Relaxed structures from a DFT study of S substituting for Ir at the Σ5 (310)[001] symmetric tilt grain boundary in CsCl-type IrAl

They can include metastable forms and reference structures, such as a clean host or a free molecule. Learned potentials proposed many of the starting structures, and made any amorphous part.

A periodic cell (Al78Ir77S), relaxed in r2SCAN with the first 24 atoms held:
156
Lattice="8.9808 0 0 0 9.4666 0 0 0 25.6128" pbc="T T T"
Al 1.497 4.186 0
Al 4.49 4.186 0
Al 7.484 4.186 0
Ir 0 9.082 0
Ir 2.994 9.082 0
Ir 5.987 9.082 0
Al 1.497 1.358 1.299
Al 4.49 1.358 1.299
Al 7.484 1.358 1.299
Ir 0 6.044 1.29
Ir 2.994 6.044 1.29
Ir 5.987 6.044 1.29
Al 1.497 7.976 1.957
Al 4.49 7.976 1.957
Al 7.484 7.976 1.957
Al 1.497 7.976 23.656
Al 4.49 7.976 23.656
Al 7.484 7.976 23.656
Al 1.497 1.358 24.313
Al 4.49 1.358 24.313
Al 7.484 1.358 24.313
Ir 0 6.044 24.323
Ir 2.994 6.044 24.323
Ir 5.987 6.044 24.323
Ir 0.002 3.26 2.081
Ir 2.995 3.261 2.084
Ir 5.988 3.26 2.083
Ir 0 0.397 3.074
Ir 2.993 0.394 3.071
Ir 5.988 0.393 3.07
Al 1.497 5.178 3.073
Al 4.491 5.178 3.073
Al 7.485 5.178 3.072
Al 1.496 2.362 3.983
Al 4.491 2.361 3.981
Al 7.486 2.363 3.98
Ir 0 7.089 4.027
Ir 2.994 7.088 4.027
Ir 5.988 7.09 4.034
Ir 0 4.244 4.975
Ir 2.994 4.246 4.974
Ir 5.989 4.246 4.972
Al 1.495 8.954 4.965
Al 4.49 8.954 4.966
Al 7.486 8.954 4.967
Ir 2.992 1.412 5.877
Ir 5.99 1.409 5.877
Ir 8.978 1.415 5.888
Al 1.496 6.158 5.894
Al 4.492 6.16 5.894
Al 7.485 6.159 5.895
Al 4.502 3.318 6.85
Al 1.496 3.317 6.861
Al 7.48 3.315 6.864
Ir 2.993 8.045 6.853
Ir 8.979 8.043 6.857
Ir 5.989 8.053 6.873
Al 1.484 0.495 7.778
Al 4.493 0.505 7.775
Al 7.486 0.501 7.794
Ir -0.001 5.228 7.794
Ir 2.998 5.225 7.788
Ir 5.991 5.225 7.788
Ir 3.011 2.389 8.701
Ir 5.986 2.38 8.723
Ir 8.977 2.399 8.73
Al 1.483 7.11 8.792
Al 4.49 7.096 8.777
Al 7.491 7.108 8.796
Ir 3.002 9.052 9.637
Al 1.516 4.34 9.687
Al 4.503 4.287 9.71
Al 7.481 4.314 9.713
Ir 5.962 9.062 9.672
Ir 8.962 9.065 9.68
Al 1.556 1.498 10.588
Ir 3.009 6.222 10.705
Ir 5.978 6.189 10.69
Al 4.467 1.48 10.824
Al 7.451 1.459 10.768
Ir 8.972 6.248 10.758
Ir 0.054 3.45 11.471
Ir 2.999 3.433 11.496
Ir 6.002 3.389 11.511
Al 4.463 8.128 11.491
Al 1.535 8.165 11.486
Al 7.421 8.15 11.497
Ir 5.808 0.344 12.807
Ir 2.663 0.736 12.807
S 0.332 1.518 12.806
Al 1.517 5.311 12.807
Al 4.492 5.277 12.808
Al 7.49 5.26 12.807
Ir 2.999 3.437 14.119
Ir 6.003 3.395 14.104
Ir 0.054 3.45 14.142
Al 4.462 8.13 14.123
Al 1.535 8.165 14.128
Al 7.422 8.152 14.117
Al 4.468 1.483 14.787
Al 7.449 1.462 14.845
Ir 3.009 6.225 14.909
Ir 5.979 6.193 14.924
Ir 8.972 6.249 14.856
Al 1.557 1.5 15.025
Al 1.516 4.342 15.927
Al 4.502 4.29 15.905
Al 7.483 4.316 15.902
Ir 5.962 9.065 15.942
Ir 8.962 9.067 15.933
Ir 3.002 9.055 15.977
Al 1.484 7.112 16.822
Al 4.49 7.098 16.836
Al 7.491 7.109 16.817
Ir 3.011 2.391 16.912
Ir 5.987 2.383 16.891
Ir 8.978 2.401 16.883
Al 1.484 0.497 17.836
Al 4.493 0.507 17.838
Al 7.486 0.502 17.82
Ir 0 5.229 17.821
Ir 2.998 5.226 17.826
Ir 5.992 5.227 17.826
Ir 5.989 8.054 18.74
Al 1.496 3.318 18.753
Al 4.502 3.32 18.764
Al 7.479 3.317 18.75
Ir 2.993 8.046 18.76
Ir 8.979 8.044 18.756
Ir 2.992 1.413 19.736
Ir 5.99 1.41 19.737
Ir 8.978 1.416 19.726
Al 1.497 6.159 19.72
Al 4.492 6.16 19.72
Al 7.485 6.159 19.719
Ir -0.001 4.245 20.638
Ir 2.994 4.246 20.64
Ir 5.989 4.246 20.642
Al 1.495 8.954 20.648
Al 4.49 8.955 20.646
Al 7.486 8.954 20.646
Al 1.496 2.363 21.631
Al 4.49 2.361 21.632
Al 7.485 2.363 21.633
Ir 0 7.089 21.586
Ir 2.994 7.089 21.586
Ir 5.988 7.09 21.579
Ir 0 0.396 22.539
Ir 2.993 0.393 22.542
Ir 5.987 0.392 22.543
Al 1.497 5.178 22.54
Al 4.49 5.178 22.54
Al 7.485 5.178 22.541
Ir 0.001 3.26 23.532
Ir 2.994 3.26 23.53
Ir 5.987 3.26 23.53

A periodic cell (Al78Ir77S), relaxed in r2SCAN with the first 24 atoms held:
156
Lattice="8.9808 0 0 0 9.4666 0 0 0 25.6128" pbc="T T T"
Al 1.497 4.186 0
Al 4.49 4.186 0
Al 7.484 4.186 0
Ir 0 9.082 0
Ir 2.994 9.082 0
Ir 5.987 9.082 0
Al 1.497 1.358 1.299
Al 4.49 1.358 1.299
Al 7.484 1.358 1.299
Ir 0 6.044 1.29
Ir 2.994 6.044 1.29
Ir 5.987 6.044 1.29
Al 1.497 7.976 1.957
Al 4.49 7.976 1.957
Al 7.484 7.976 1.957
Al 1.497 7.976 23.656
Al 4.49 7.976 23.656
Al 7.484 7.976 23.656
Al 1.497 1.358 24.313
Al 4.49 1.358 24.313
Al 7.484 1.358 24.313
Ir 0 6.044 24.323
Ir 2.994 6.044 24.323
Ir 5.987 6.044 24.323
Ir 0.003 3.257 2.092
Ir 2.996 3.257 2.092
Ir 5.989 3.257 2.091
Ir 0.001 0.377 3.067
Ir 2.994 0.386 3.081
Ir 5.987 0.386 3.08
Al 1.498 5.17 3.081
Al 4.492 5.171 3.081
Al 7.484 5.169 3.08
Al 1.498 2.347 3.99
Al 4.491 2.349 3.993
Al 7.485 2.347 3.989
Ir 0 7.075 4.048
Ir 2.994 7.076 4.045
Ir 5.99 7.077 4.045
Ir 2.995 4.228 4.99
Ir 5.989 4.227 4.992
Ir 8.979 4.227 4.996
Al 1.498 8.937 4.978
Al 4.493 8.939 4.98
Al 7.485 8.938 4.976
Ir 0 1.379 5.875
Ir 2.994 1.391 5.9
Ir 5.989 1.39 5.897
Al 1.493 6.138 5.913
Al 4.502 6.142 5.906
Al 7.483 6.137 5.915
Al 1.489 3.276 6.872
Al 4.495 3.286 6.881
Al 7.484 3.278 6.885
Ir 0 8.027 6.906
Ir 2.997 8.031 6.888
Ir 5.994 8.031 6.894
Al 1.492 0.479 7.804
Al 4.495 0.481 7.809
Al 7.484 0.481 7.808
Ir 3.009 5.209 7.793
Ir 5.994 5.198 7.821
Ir 8.972 5.188 7.827
Ir 2.986 2.35 8.749
Ir 5.978 2.349 8.752
Ir 8.968 2.334 8.763
Al 1.497 7.083 8.803
Al 4.509 7.084 8.803
Al 7.493 7.066 8.827
Al 1.522 4.268 9.609
Al 4.48 4.27 9.712
Ir 3 9.039 9.696
Ir 5.995 9.04 9.709
Ir 8.979 9.043 9.728
Al 7.494 4.218 9.767
Ir 3.006 6.197 10.714
Ir 6.008 6.172 10.744
Al 1.493 1.439 10.799
Al 4.462 1.475 10.83
Al 7.48 1.506 10.843
Ir 0.046 6.139 10.76
Ir 2.908 3.43 11.504
Ir 5.932 3.391 11.51
Al 1.517 8.122 11.516
Al 4.503 8.12 11.508
Al 7.481 8.103 11.514
S 0.46 3.796 11.867
Ir 8.975 0.347 12.809
Ir 2.988 0.433 12.799
Ir 5.988 0.448 12.798
Al 4.496 5.303 12.833
Al 7.372 5.387 12.898
Al 1.673 5.553 12.925
Ir 0.041 3.432 14.092
Ir 2.989 3.458 14.119
Ir 5.991 3.455 14.079
Al 1.517 8.165 14.132
Al 4.49 8.167 14.118
Al 7.457 8.153 14.122
Al 7.491 1.512 14.746
Al 1.506 1.486 14.756
Al 4.49 1.517 14.765
Ir 5.969 6.247 14.936
Ir 8.977 6.251 14.902
Ir 3.011 6.255 14.954
Al 1.496 4.338 15.911
Al 4.497 4.311 15.909
Al 7.482 4.33 15.891
Ir 2.998 9.103 15.923
Ir 5.985 9.105 15.915
Ir 8.977 9.102 15.9
Ir 8.976 2.414 16.828
Al 1.49 7.143 16.831
Al 4.497 7.149 16.849
Al 7.485 7.14 16.824
Ir 2.991 2.406 16.859
Ir 5.99 2.407 16.852
Al 1.493 0.539 17.799
Al 4.492 0.541 17.809
Al 7.486 0.539 17.798
Ir 2.996 5.252 17.812
Ir 5.99 5.251 17.81
Ir 8.979 5.252 17.804
Al 1.496 3.333 18.722
Al 4.491 3.331 18.727
Al 7.484 3.332 18.722
Ir -0.001 8.083 18.726
Ir 2.993 8.082 18.733
Ir 5.991 8.083 18.731
Ir 0 1.437 19.701
Ir 2.992 1.433 19.713
Ir 5.989 1.433 19.712
Al 1.497 6.177 19.706
Al 4.491 6.178 19.708
Al 7.484 6.178 19.707
Ir 0 4.26 20.618
Ir 2.993 4.259 20.622
Ir 5.987 4.259 20.621
Al 1.496 8.976 20.637
Al 4.49 8.976 20.638
Al 7.485 8.976 20.638
Al 1.496 2.374 21.619
Al 4.49 2.374 21.62
Al 7.484 2.375 21.619
Ir 0 7.102 21.57
Ir 2.993 7.102 21.572
Ir 5.988 7.103 21.571
Ir 0 0.405 22.527
Ir 2.993 0.403 22.531
Ir 5.987 0.403 22.531
Al 1.497 5.186 22.529
Al 4.49 5.186 22.529
Al 7.484 5.185 22.529
Ir -0.001 3.265 23.521
Ir 2.992 3.265 23.523
Ir 5.986 3.265 23.522

A periodic cell (Al78Ir77S), relaxed in r2SCAN with the first 24 atoms held:
156
Lattice="8.9808 0 0 0 9.4666 0 0 0 25.6128" pbc="T T T"
Al 1.497 4.186 0
Al 4.49 4.186 0
Al 7.484 4.186 0
Ir 0 9.082 0
Ir 2.994 9.082 0
Ir 5.987 9.082 0
Al 1.497 1.358 1.299
Al 4.49 1.358 1.299
Al 7.484 1.358 1.299
Ir 0 6.044 1.29
Ir 2.994 6.044 1.29
Ir 5.987 6.044 1.29
Al 1.497 7.976 1.957
Al 4.49 7.976 1.957
Al 7.484 7.976 1.957
Al 1.497 7.976 23.656
Al 4.49 7.976 23.656
Al 7.484 7.976 23.656
Al 1.497 1.358 24.313
Al 4.49 1.358 24.313
Al 7.484 1.358 24.313
Ir 0 6.044 24.323
Ir 2.994 6.044 24.323
Ir 5.987 6.044 24.323
Ir 0.007 3.27 2.08
Ir 3 3.27 2.086
Ir 5.996 3.269 2.084
Ir 0.007 0.407 3.075
Ir 3.001 0.407 3.078
Ir 5.993 0.407 3.077
Al 1.507 5.194 3.085
Al 4.498 5.193 3.087
Al 7.489 5.194 3.084
Al 1.512 2.381 3.988
Al 4.502 2.384 3.99
Al 7.494 2.382 3.986
Ir 0.013 7.114 4.041
Ir 3.007 7.112 4.043
Ir 5.999 7.112 4.045
Ir 0.014 4.268 4.97
Ir 3.011 4.272 4.987
Ir 6.003 4.273 4.988
Al 1.512 8.985 4.982
Al 4.508 8.981 4.988
Al 7.499 8.985 4.979
Ir 0.017 1.45 5.881
Ir 3.014 1.446 5.891
Ir 6.006 1.447 5.889
Al 1.514 6.192 5.912
Al 4.51 6.191 5.923
Al 7.506 6.193 5.912
Al 1.516 3.355 6.879
Al 4.516 3.353 6.892
Al 7.507 3.357 6.881
Ir 0.018 8.106 6.881
Ir 3.014 8.097 6.889
Ir 6.022 8.094 6.899
Al 1.513 0.57 7.798
Al 4.528 0.561 7.806
Al 7.504 0.567 7.8
Ir 0.025 5.289 7.799
Ir 3.009 5.261 7.797
Ir 6.025 5.265 7.808
Ir 3.02 2.422 8.746
Ir 0.019 2.46 8.723
Ir 6.024 2.427 8.753
Al 1.485 7.158 8.809
Al 4.551 7.151 8.773
Al 7.575 7.119 8.874
Al 1.479 4.341 9.725
Al 4.542 4.306 9.705
Ir 3.036 9.117 9.678
Ir 6.014 9.115 9.712
Ir 0.008 9.175 9.669
Al 7.563 4.415 9.764
Ir 3.163 6.212 10.61
Ir 6.038 6.244 10.733
Al 1.511 1.55 10.798
Al 4.51 1.507 10.855
Al 7.495 1.494 10.862
Al 7.565 8.08 11.437
Ir 3.017 3.436 11.51
Ir 6.014 3.438 11.516
Ir 8.965 3.368 11.492
S 0.938 6.253 11.472
Al 4.519 8.15 11.494
Al 1.535 8.389 11.464
Ir 5.965 0.397 12.829
Al 4.465 5.265 12.813
Ir 8.934 0.285 12.876
Ir 2.988 0.405 12.866
Al 7.373 5.218 12.87
Al 1.522 4.983 13.162
Ir 3.004 3.295 14.135
Ir 5.944 3.347 14.113
Ir 8.911 3.326 14.121
Al 1.46 8.002 14.069
Al 4.447 8.037 14.084
Al 7.428 8.012 14.054
Al 1.447 1.413 14.785
Al 4.492 1.394 14.819
Al 7.444 1.404 14.793
Ir 2.964 6.136 14.946
Ir 5.926 6.136 14.941
Ir 8.902 6.137 14.936
Al 1.461 4.207 15.911
Al 4.463 4.22 15.922
Al 7.438 4.223 15.911
Ir 2.958 8.998 15.894
Ir 5.959 8.992 15.893
Ir 8.945 8.992 15.889
Al 1.459 7.047 16.813
Al 7.451 7.048 16.822
Al 4.462 7.055 16.832
Ir 2.966 2.309 16.878
Ir 5.96 2.311 16.878
Ir 8.949 2.313 16.875
Al 4.464 0.449 17.797
Al 7.462 0.449 17.795
Al 1.466 0.45 17.791
Ir 2.967 5.17 17.816
Ir 5.963 5.168 17.824
Ir 8.957 5.167 17.816
Al 1.474 3.26 18.737
Al 4.466 3.26 18.739
Al 7.463 3.261 18.741
Ir 2.968 8.013 18.719
Ir 5.966 8.012 18.721
Ir 8.958 8.011 18.72
Ir 2.974 1.368 19.719
Ir 5.969 1.367 19.719
Ir 8.963 1.368 19.72
Al 1.477 6.119 19.705
Al 4.47 6.119 19.707
Al 7.467 6.118 19.707
Ir 2.977 4.211 20.628
Ir 5.971 4.211 20.631
Ir 8.965 4.211 20.63
Al 1.481 8.926 20.636
Al 4.475 8.926 20.635
Al 7.47 8.926 20.636
Al 1.486 2.336 21.621
Al 4.479 2.336 21.62
Al 7.472 2.336 21.621
Ir 2.981 7.066 21.566
Ir 5.975 7.066 21.567
Ir 8.969 7.066 21.568
Ir 2.987 0.376 22.536
Ir 5.98 0.376 22.536
Ir 8.974 0.377 22.537
Al 1.49 5.163 22.535
Al 4.484 5.163 22.535
Al 7.476 5.162 22.535
Ir 2.988 3.252 23.52
Ir 5.98 3.252 23.522
Ir 8.976 3.253 23.523

A periodic cell (Al78Ir77S), relaxed in r2SCAN with the first 24 atoms held:
156
Lattice="8.9808 0 0 0 9.4666 0 0 0 25.6128" pbc="T T T"
Al 1.497 4.186 0
Al 4.49 4.186 0
Al 7.484 4.186 0
Ir 0 9.082 0
Ir 2.994 9.082 0
Ir 5.987 9.082 0
Al 1.497 1.358 1.299
Al 4.49 1.358 1.299
Al 7.484 1.358 1.299
Ir 0 6.044 1.29
Ir 2.994 6.044 1.29
Ir 5.987 6.044 1.29
Al 1.497 7.976 1.957
Al 4.49 7.976 1.957
Al 7.484 7.976 1.957
Al 1.497 7.976 23.656
Al 4.49 7.976 23.656
Al 7.484 7.976 23.656
Al 1.497 1.358 24.313
Al 4.49 1.358 24.313
Al 7.484 1.358 24.313
Ir 0 6.044 24.323
Ir 2.994 6.044 24.323
Ir 5.987 6.044 24.323
Ir 2.99 3.266 2.084
Ir 5.984 3.266 2.086
Ir 8.979 3.267 2.085
Ir 2.99 0.401 3.077
Ir 5.982 0.402 3.074
Ir 8.98 0.406 3.075
Al 1.494 5.184 3.084
Al 4.486 5.186 3.085
Al 7.48 5.184 3.085
Al 1.495 2.375 3.994
Al 4.472 2.378 3.988
Al 7.483 2.375 3.992
Ir 2.991 7.103 4.04
Ir 5.978 7.103 4.039
Ir 8.978 7.096 4.008
Ir 2.985 4.261 4.992
Ir 5.976 4.263 4.987
Ir 8.976 4.255 4.989
Al 1.491 8.969 4.979
Al 4.479 8.973 4.986
Al 7.487 8.96 4.965
Ir -0.001 1.426 5.894
Ir 2.979 1.431 5.906
Ir 5.961 1.441 5.87
Al 1.49 6.179 5.902
Al 4.482 6.182 5.916
Al 7.484 6.181 5.902
Al 1.488 3.324 6.904
Al 4.468 3.346 6.9
Al 7.464 3.347 6.878
Ir 0.014 8.047 6.853
Ir 2.994 8.08 6.897
Ir 5.981 8.08 6.885
Al 7.439 0.523 7.66
Al 4.47 0.547 7.822
Ir 0.007 5.25 7.802
Ir 2.978 5.275 7.809
Ir 5.984 5.276 7.805
Al 1.475 0.488 7.871
Ir 5.941 2.455 8.735
Ir 8.929 2.463 8.745
Ir 2.968 2.413 8.774
Al 7.534 7.142 8.795
Al 1.44 7.215 8.838
Al 4.491 7.176 8.824
Al 1.511 4.349 9.713
Al 7.481 4.337 9.734
Al 4.459 4.375 9.693
Ir 5.992 9.162 9.699
S 8.35 0.348 9.776
Ir 3.013 9.126 9.761
Ir 8.971 6.226 10.747
Ir 2.983 6.289 10.737
Ir 5.993 6.28 10.698
Al 4.52 1.533 10.889
Al 1.608 1.532 10.962
Al 7.433 1.629 11.408
Al 1.318 8.273 11.376
Ir 0.054 3.461 11.518
Ir 3.023 3.504 11.533
Ir 5.948 3.544 11.511
Al 7.535 8.135 11.523
Al 4.519 8.176 11.515
Al 1.498 5.295 12.819
Al 4.496 5.33 12.819
Al 7.518 5.272 12.824
Ir 3.043 0.403 12.909
Ir 6.002 0.332 12.967
Ir 0.076 0.444 13.029
Ir 0.023 3.386 14.124
Ir 3.017 3.415 14.112
Ir 6.006 3.399 14.111
Al 1.53 8.082 14.082
Al 4.49 8.063 14.135
Al 7.525 8.094 14.146
Al 1.545 1.488 14.849
Al 4.501 1.481 14.821
Al 7.495 1.481 14.858
Ir 0.021 6.186 14.91
Ir 3.006 6.179 14.92
Ir 6.006 6.178 14.916
Al 1.51 4.269 15.907
Al 4.512 4.268 15.905
Al 7.504 4.271 15.903
Ir 0.027 9.034 15.947
Ir 3.009 9.041 15.921
Ir 5.999 9.041 15.927
Al 1.508 7.086 16.821
Al 4.505 7.082 16.823
Al 7.504 7.086 16.823
Ir 0.015 2.363 16.891
Ir 3.01 2.36 16.886
Ir 6.003 2.36 16.885
Al 1.51 0.49 17.818
Al 4.503 0.489 17.812
Al 7.501 0.487 17.814
Ir 0.013 5.206 17.818
Ir 3.007 5.206 17.816
Ir 6.003 5.206 17.816
Al 1.509 3.298 18.747
Al 4.503 3.298 18.747
Al 7.496 3.297 18.746
Ir 0.012 8.038 18.737
Ir 3.005 8.041 18.727
Ir 5.998 8.041 18.727
Ir 0.01 1.398 19.729
Ir 3.004 1.397 19.728
Ir 5.997 1.397 19.727
Al 1.506 6.146 19.709
Al 4.5 6.146 19.708
Al 7.494 6.147 19.709
Ir 0.007 4.234 20.634
Ir 3.001 4.235 20.633
Ir 5.995 4.235 20.633
Al 1.504 8.945 20.64
Al 4.498 8.945 20.638
Al 7.492 8.945 20.64
Al 1.503 2.354 21.627
Al 4.497 2.354 21.627
Al 7.49 2.354 21.627
Ir 0.006 7.083 21.573
Ir 3 7.082 21.571
Ir 5.993 7.082 21.57
Ir 0.004 0.388 22.539
Ir 2.997 0.387 22.538
Ir 5.99 0.387 22.539
Al 1.5 5.175 22.537
Al 4.494 5.174 22.536
Al 7.488 5.175 22.537
Ir 0.004 3.259 23.526
Ir 2.998 3.258 23.526
Ir 5.991 3.258 23.526

A periodic cell (Al78Ir77S), relaxed in r2SCAN with the first 24 atoms held:
156
Lattice="8.9808 0 0 0 9.4666 0 0 0 25.6128" pbc="T T T"
Al 1.497 4.186 0
Al 4.49 4.186 0
Al 7.484 4.186 0
Ir 0 9.082 0
Ir 2.994 9.082 0
Ir 5.987 9.082 0
Al 1.497 1.358 1.299
Al 4.49 1.358 1.299
Al 7.484 1.358 1.299
Ir 0 6.044 1.29
Ir 2.994 6.044 1.29
Ir 5.987 6.044 1.29
Al 1.497 7.976 1.957
Al 4.49 7.976 1.957
Al 7.484 7.976 1.957
Al 1.497 7.976 23.656
Al 4.49 7.976 23.656
Al 7.484 7.976 23.656
Al 1.497 1.358 24.313
Al 4.49 1.358 24.313
Al 7.484 1.358 24.313
Ir 0 6.044 24.323
Ir 2.994 6.044 24.323
Ir 5.987 6.044 24.323
Ir 2.992 3.262 2.091
Ir 5.984 3.262 2.089
Ir 8.979 3.262 2.091
Ir 2.991 0.393 3.081
Ir 5.982 0.392 3.079
Ir 8.977 0.383 3.061
Al 1.494 5.178 3.086
Al 4.487 5.179 3.086
Al 7.479 5.178 3.085
Al 1.492 2.36 3.99
Al 4.484 2.361 3.995
Al 7.477 2.36 3.989
Ir 5.98 7.088 4.05
Ir 8.974 7.087 4.048
Ir 2.987 7.087 4.051
Ir 2.985 4.244 4.995
Ir 5.977 4.243 4.993
Ir 8.971 4.244 4.994
Al 1.49 8.952 4.979
Al 4.481 8.954 4.985
Al 7.475 8.953 4.977
Ir 2.982 1.411 5.902
Ir 5.977 1.41 5.896
Ir 8.971 1.395 5.86
Al 1.482 6.155 5.923
Al 4.483 6.153 5.927
Al 7.472 6.155 5.921
Al 1.479 3.307 6.881
Al 4.478 3.31 6.892
Al 7.47 3.308 6.881
Ir 2.982 8.053 6.899
Ir 5.976 8.057 6.899
Ir 8.967 8.055 6.9
Al 1.474 0.513 7.803
Al 4.48 0.517 7.815
Al 7.473 0.515 7.805
Ir 2.973 5.219 7.818
Ir 5.98 5.216 7.825
Ir 8.959 5.222 7.821
Ir 8.95 2.397 8.72
Ir 2.965 2.377 8.765
Ir 5.968 2.381 8.753
Al 1.469 7.108 8.809
Al 4.486 7.086 8.805
Al 7.467 7.107 8.809
Al 1.417 4.303 9.745
Al 4.462 4.287 9.714
Ir 2.995 9.04 9.699
Ir 5.973 9.065 9.71
Ir 8.962 9.127 9.718
Al 7.534 4.256 9.822
Ir 2.963 6.189 10.723
Ir 5.963 6.193 10.725
Ir 8.937 6.236 10.712
Al 1.55 1.372 10.769
Al 4.481 1.471 10.838
Al 7.472 1.526 10.816
Ir 2.931 3.399 11.526
Ir 5.933 3.41 11.512
Al 1.48 8.106 11.499
Al 4.488 8.103 11.505
Al 7.465 8.128 11.501
S 0.499 3.095 11.904
Ir 3.023 0.357 12.821
Ir 6.009 0.424 12.804
Al 4.477 5.281 12.818
Al 7.504 5.314 12.807
Al 1.516 5.417 12.837
Ir 0.011 0.259 12.872
Ir 0.093 3.375 14.117
Ir 3.004 3.434 14.126
Ir 6.029 3.436 14.068
Al 1.537 8.102 14.125
Al 4.522 8.121 14.112
Al 7.491 8.102 14.114
Al 1.551 1.445 14.787
Al 4.514 1.503 14.756
Al 7.495 1.484 14.764
Ir 0.025 6.211 14.907
Ir 3.024 6.217 14.919
Ir 6.007 6.212 14.905
Al 1.526 4.316 15.926
Al 4.522 4.289 15.895
Al 7.503 4.305 15.893
Ir 0.019 9.076 15.9
Ir 3.023 9.071 15.911
Ir 6.006 9.077 15.902
Al 1.513 7.114 16.819
Al 4.515 7.109 16.819
Al 7.502 7.111 16.812
Ir 0.013 2.395 16.851
Ir 3.014 2.382 16.865
Ir 6.008 2.384 16.852
Al 1.511 0.517 17.796
Al 4.509 0.517 17.801
Al 7.503 0.517 17.796
Ir 0.014 5.23 17.811
Ir 3.015 5.23 17.812
Ir 6.005 5.228 17.807
Al 1.511 3.313 18.728
Al 4.507 3.312 18.729
Al 7.498 3.313 18.726
Ir 0.014 8.064 18.716
Ir 3.009 8.062 18.72
Ir 6.004 8.063 18.718
Ir 0.013 1.416 19.708
Ir 3.005 1.414 19.714
Ir 6.001 1.415 19.712
Al 1.51 6.163 19.703
Al 4.504 6.163 19.704
Al 7.495 6.163 19.703
Ir 0.009 4.247 20.622
Ir 3.003 4.246 20.623
Ir 5.997 4.246 20.622
Al 1.506 8.961 20.632
Al 4.5 8.961 20.632
Al 7.494 8.961 20.632
Al 1.504 2.364 21.619
Al 4.498 2.363 21.619
Al 7.492 2.364 21.619
Ir 0.007 7.093 21.566
Ir 3.001 7.093 21.567
Ir 5.995 7.093 21.567
Ir 0.004 0.396 22.53
Ir 2.998 0.395 22.532
Ir 5.992 0.395 22.531
Al 1.501 5.18 22.53
Al 4.495 5.18 22.53
Al 7.488 5.18 22.53
Ir 0.003 3.262 23.522
Ir 2.997 3.261 23.523
Ir 5.991 3.261 23.522
